Relaxed structures from a DFT study of these cases:
- cleavage on the (10-11) plane of Be (P63/mmc)
- the (10-11) surface of Be (P63/mmc); cut between atomic planes 1.43 Å apart

They can include metastable forms, forms that only their symmetry keeps from distorting, and reference structures, such as a clean host or a free molecule. Many lattices were held, and may come from another functional. Learned potentials proposed many of the starting structures, and made any amorphous part.

A slab (18 Be atoms), relaxed in r2SCAN with the first 6 atoms held:
18
Lattice="2.2631 0 0 1.1315 4.0725 0 0 0 26.5" pbc="T T F"
Be 1.131 1.11 11.404
Be 1.131 3.304 11.69
Be 2.263 2.054 13.122
Be 1.131 0.175 13.408
Be 1.131 2.997 14.84
Be 2.263 1.118 15.126
Be 1.131 2.362 6.286
Be 2.263 0.547 6.512
Be 2.263 3.322 7.915
Be 1.131 1.453 8.29
Be 2.263 0.171 9.662
Be 2.263 2.37 9.989
Be 2.263 3.931 16.542
Be 1.131 2.057 16.868
Be 2.263 0.775 18.241
Be 2.263 2.979 18.615
Be 1.131 1.681 20.018
Be 1.131 3.939 20.244
